Relaxed surfaces of GeO2 (I4/m)

Miller indices refer to the conventional cell with roughly a = 16.0 Å, c = 2.9 Å. A slab's termination, or an adsorbate's site, needn't be the most stable one. Unless it was free, the lattice is the bulk crystal's, which may come from another functional.

A (110) slab (12 Ge and 24 O atoms), relaxed in r2SCAN:
36
Lattice="2.8668 0 0 1.4334 11.3183 0 0 0 24.617" pbc="T T F"
O 2.867 4.264 6.881
O 2.867 8.591 6.971
Ge 1.433 3.703 7.831
Ge 1.433 8.092 7.945
O 2.867 2.578 8.544
O 2.867 7.01 8.738
O 1.433 0.364 9.108
O 1.433 4.848 9.262
O 1.433 9.321 9.313
Ge 2.867 1.317 9.9
Ge 2.867 5.751 10.108
Ge 2.867 10.137 10.257
O 1.433 2.129 10.841
O 1.433 6.57 10.99
O 1.433 11.044 11.061
O 2.867 4.335 11.416
O 2.867 8.766 11.546
Ge 1.433 3.436 12.216
Ge 1.433 7.882 12.401
O 2.867 2.553 13.071
O 2.867 6.983 13.201
O 1.433 0.274 13.555
O 1.433 4.748 13.627
O 1.433 9.189 13.776
Ge 2.867 1.181 14.36
Ge 2.867 5.567 14.508
Ge 2.867 10.001 14.717
O 1.433 1.997 15.304
O 1.433 6.471 15.355
O 1.433 10.955 15.509
O 2.867 4.309 15.879
O 2.867 8.74 16.072
Ge 1.433 3.226 16.672
Ge 1.433 7.615 16.786
O 2.867 2.727 17.646
O 2.867 7.054 17.736

A (120) slab (36 Ge and 72 O atoms), relaxed in r2SCAN:
108
Lattice="2.8668 0 0 0 35.7916 0 0 0 28.4363" pbc="T T F"
O 0 7.571 6.762
O 0 0.83 6.872
O 1.433 3.282 7.504
Ge 1.433 6.731 7.491
Ge 1.433 1.384 7.808
O 0 5.481 7.875
O 0 11.719 8.267
Ge 0 3.763 8.637
O 1.433 35.302 8.852
Ge 1.433 10.926 9.023
O 0 1.931 9.09
O 1.433 7.435 9.201
O 0 9.652 9.43
Ge 0 34.432 9.598
O 0 30.851 9.728
O 1.433 4.247 9.827
O 1.433 33.193 9.878
Ge 0 7.997 10.281
O 1.433 18.353 10.533
Ge 1.433 31.42 10.621
O 1.433 11.65 10.717
O 0 6.208 11.05
Ge 0 17.501 11.241
O 0 13.942 11.328
O 0 35.142 11.275
O 1.433 8.469 11.399
Ge 1.433 5.102 11.478
O 1.433 16.209 11.541
O 1.433 29.647 11.719
O 1.433 1.676 11.83
Ge 0 12.099 11.878
O 0 31.988 11.886
O 1.433 22.344 11.95
O 0 3.994 12.081
Ge 1.433 14.565 12.4
Ge 1.433 35.665 12.427
Ge 0 28.75 12.495
O 0 10.374 12.633
Ge 0 21.551 12.715
Ge 0 2.342 12.871
O 1.433 12.678 12.947
O 1.433 27.579 12.931
O 0 18.11 12.968
Ge 1.433 9.259 13.145
O 1.433 20.309 13.166
O 1.433 33.935 13.202
O 1.433 5.884 13.272
O 0 0.432 13.482
Ge 0 32.778 13.51
O 0 8.148 13.615
O 0 15.017 13.557
O 1.433 2.731 14.037
Ge 1.433 18.666 14.077
O 1.433 31.654 14.158
O 0 29.191 14.278
Ge 0 6.388 14.359
O 0 22.323 14.4
O 1.433 16.906 14.822
O 1.433 10.037 14.879
Ge 1.433 28.068 14.926
O 1.433 24.622 14.954
O 0 19.17 15.164
O 0 26.91 15.235
O 0 4.745 15.27
Ge 0 15.795 15.292
O 1.433 6.944 15.468
O 0 12.376 15.489
O 0 33.267 15.505
Ge 1.433 22.712 15.565
Ge 1.433 3.503 15.722
O 1.433 14.68 15.803
Ge 1.433 32.095 15.941
Ge 0 10.489 16.037
Ge 0 25.181 16.009
O 1.433 21.06 16.355
O 0 2.71 16.486
Ge 1.433 12.955 16.558
O 0 23.378 16.606
O 1.433 28.858 16.55
O 0 31.199 16.717
O 0 8.845 16.895
O 0 16.585 17.037
Ge 0 19.952 16.958
O 1.433 11.112 17.109
Ge 1.433 7.553 17.196
O 1.433 25.703 17.162
O 1.433 18.846 17.386
O 0 13.404 17.719
Ge 0 29.425 17.816
O 0 6.701 17.903
Ge 1.433 17.057 18.155
O 0 20.807 18.609
O 0 27.653 18.558
O 1.433 29.995 18.708
Ge 1.433 26.414 18.838
O 1.433 15.402 19.007
O 0 17.619 19.235
O 1.433 23.123 19.347
Ge 0 14.128 19.414
O 0 25.544 19.584
Ge 1.433 21.291 19.799
O 1.433 13.335 20.169
O 1.433 19.573 20.561
Ge 0 23.67 20.628
Ge 0 18.323 20.945
O 0 21.772 20.932
O 1.433 24.225 21.564
O 1.433 17.483 21.674
